Relaxed point defects in ZnS (P63mc)

Each is one defect in a periodic cell, named by the atoms that it adds and removes. Nearby atoms may have rearranged, and its site needn't be the most stable one. Unless it was free, the lattice is the bulk crystal's, which may come from another functional.

Ag in place of one Zn atom (AgS24Zn23, charge -1), loosely relaxed in r2SCAN:
48
Lattice="7.6137 0 -6.2436 -3.8069 6.5937 -6.2436 3.8069 6.5937 6.2436" pbc="T T T"
Zn 3.818 4.41 -9.369
Zn 1.914 7.706 -9.334
Zn 5.705 7.697 -9.333
S 3.809 4.391 -7.033
S 1.913 7.675 -6.997
S 5.707 7.703 -6.996
Zn 1.905 5.48 -6.252
Ag 7.606 2.187 -6.219
Zn 5.721 5.497 -6.241
Zn -0.002 8.765 -6.242
Zn 3.802 8.787 -6.248
S 3.828 2.206 -3.932
S -1.907 5.512 -3.933
S 1.925 5.503 -3.921
S 5.725 5.498 -3.897
S 0.003 8.788 -3.899
S 3.814 8.796 -3.904
S 7.607 8.808 -3.921
S 5.712 12.098 -3.896
S 7.618 2.202 -3.738
Zn 1.937 1.096 -3.136
Zn -0.001 4.428 -3.135
Zn 3.821 4.391 -3.127
Zn 7.629 4.392 -3.088
Zn 1.91 7.697 -3.122
Zn 5.716 7.694 -3.12
Zn 9.505 7.68 -3.137
Zn 3.813 10.994 -3.121
S 2.03 1.022 -0.854
S -0.006 4.539 -0.852
S 9.378 7.609 -0.856
S 3.796 4.381 -0.791
S 7.591 4.386 -0.751
S 1.911 7.718 -0.788
S 5.672 7.68 -0.786
S -0.013 10.991 -0.79
S 3.818 10.961 -0.788
Zn 1.89 5.502 -0.027
Zn 5.69 5.483 -0.005
Zn 9.495 5.499 0.004
Zn -0.003 8.795 -0.01
Zn 3.802 8.786 0.025
Zn 7.601 8.769 -0.026
Zn 1.912 12.087 -0.027
S 1.906 5.487 2.311
S 5.71 5.483 2.325
S 3.814 8.797 2.35
Zn 3.802 4.396 3.116

Ag in place of one Zn atom (AgS24Zn23, charge +3), relaxed in r2SCAN:
48
Lattice="7.6137 0 -6.2436 -3.8069 6.5937 -6.2436 3.8069 6.5937 6.2436" pbc="T T T"
Zn 1.755 7.592 -9.272
S 3.765 4.391 -7.063
S 5.651 7.702 -7.07
S 1.935 7.681 -7.011
Zn 1.863 5.497 -6.253
Zn 7.564 8.75 -6.298
Zn 5.551 5.546 -6.193
Zn 0.071 8.759 -6.206
Zn 3.796 8.802 -6.237
Zn 3.401 2.402 -6.111
Zn 5.679 11.634 -6.071
S 6.755 1.866 -5.626
S -1.993 5.464 -3.957
S 3.779 2.188 -3.903
S 1.905 5.505 -3.94
S 5.642 5.484 -3.909
S -0.038 8.752 -3.91
S 3.796 8.777 -3.925
S 7.552 8.777 -3.937
S 5.659 12.046 -3.864
S 7.538 2.184 -3.786
Zn -0.034 4.497 -3.262
Zn -0.026 10.94 -3.155
Zn 3.76 4.395 -3.108
Zn 7.546 4.515 -3.132
Zn -1.859 7.589 -3.135
Zn 1.903 7.692 -3.141
Zn 5.663 7.67 -3.141
Zn 3.752 10.926 -3.094
Zn 7.584 10.95 -3.131
S 2.189 0.832 -0.9
S -0.09 4.791 -0.924
Ag 0.817 2.678 -0.788
S 3.736 4.341 -0.793
S 7.564 4.405 -0.82
S 5.702 7.616 -0.808
S 1.917 7.745 -0.789
S 3.803 10.948 -0.781
S -0.051 10.956 -0.832
Zn 5.649 5.433 0.002
Zn 1.922 5.567 -0.029
Zn 3.839 8.78 -0.027
Zn 1.854 11.916 0.006
S 1.883 5.449 2.309
S 5.674 5.397 2.298
S 3.856 8.808 2.373
Zn 1.899 7.699 2.504
Zn 5.743 7.553 3.022

Ag in place of one Zn atom (AgS24Zn23, atomic moments summing to 0.8 μB), relaxed in r2SCAN:
48
Lattice="7.6137 0 -6.2436 -3.8069 6.5937 -6.2436 3.8069 6.5937 6.2436" pbc="T T T"
Zn 3.816 4.406 -9.36
Zn 1.909 7.703 -9.33
Zn 5.719 7.683 -9.322
S 3.809 4.401 -7.024
S 1.898 7.69 -6.997
S 5.702 7.711 -6.992
Ag 7.599 2.179 -6.21
Zn 1.903 5.486 -6.238
Zn 5.699 5.523 -6.221
Zn -0.012 8.775 -6.22
Zn 3.803 8.802 -6.231
Zn 5.717 12.082 -6.224
S 3.827 2.202 -3.926
S -1.91 5.505 -3.921
S 1.915 5.498 -3.907
S 5.714 5.498 -3.886
S 0.003 8.787 -3.89
S 3.81 8.797 -3.896
S 7.607 8.805 -3.911
S 5.717 12.104 -3.892
S 7.636 2.213 -3.739
Zn -0.007 4.419 -3.139
Zn 3.813 4.391 -3.12
Zn 7.618 4.41 -3.081
Zn 1.91 7.693 -3.113
Zn 5.712 7.696 -3.12
Zn -0.003 10.986 -3.118
Zn 3.812 10.994 -3.118
S 9.426 7.631 -0.866
S 1.998 1.003 -0.838
S 3.789 4.377 -0.784
S -0.04 4.514 -0.839
S 1.91 7.692 -0.778
S 5.705 7.674 -0.783
S -0.004 10.985 -0.784
S 3.828 10.956 -0.785
S 7.603 4.411 -0.748
Zn 1.887 5.486 -0.011
Zn 5.687 5.481 0.009
Zn 0.002 8.791 0.003
Zn 3.817 8.777 0.018
Zn 7.608 8.794 -0.016
Zn 1.926 12.05 -0.008
S 1.903 5.484 2.321
S 5.708 5.481 2.333
S 3.82 8.793 2.346
Zn 1.897 7.685 3.072
Zn 5.738 7.68 3.105

Ag in place of one Zn atom (AgS24Zn23, charge +2, atomic moments summing to 0.7 μB), relaxed in r2SCAN:
48
Lattice="7.6137 0 -6.2436 -3.8069 6.5937 -6.2436 3.8069 6.5937 6.2436" pbc="T T T"
Zn 5.663 7.615 -9.441
Zn 1.701 7.577 -9.189
S 5.647 7.753 -7.115
S 3.799 4.393 -7.045
S 1.953 7.69 -6.941
Zn 1.89 5.485 -6.234
Zn 5.591 5.597 -6.235
Zn 0.063 8.793 -6.2
Zn 3.822 8.848 -6.226
Zn 3.662 2.37 -6.055
Zn 5.734 11.803 -6.065
S 6.527 1.601 -5.758
S -2.004 5.455 -3.96
S 7.542 8.785 -3.97
S 7.368 2.082 -3.913
S 1.89 5.497 -3.923
S 5.631 5.501 -3.925
S -0.068 8.757 -3.896
S 3.786 8.764 -3.907
S 3.733 2.191 -3.815
S 5.623 12.021 -3.818
Zn 7.509 4.426 -3.198
Zn -0.052 4.483 -3.223
Zn 3.754 4.408 -3.09
Zn 1.875 7.682 -3.135
Zn 5.678 7.677 -3.115
Zn 3.725 10.907 -3.066
Zn 7.572 10.949 -3.118
S 2.219 0.85 -0.884
S 7.634 4.437 -0.852
S -0.071 4.807 -0.924
S 3.805 4.387 -0.778
S 5.833 7.666 -0.782
S 1.955 7.759 -0.782
S 3.834 10.931 -0.76
S -0.028 10.996 -0.837
Ag 0.715 2.62 -0.747
Zn 1.936 5.552 -0.062
Zn -0.035 8.782 -0.099
Zn 5.719 5.467 -0.017
Zn 3.914 8.762 -0.018
Zn 1.895 11.946 -0.004
S 1.856 5.422 2.289
S 5.678 5.409 2.293
S 3.82 8.791 2.358
Zn 1.87 7.672 2.467
Zn 3.775 4.363 3.075
Zn 5.689 7.563 3.071
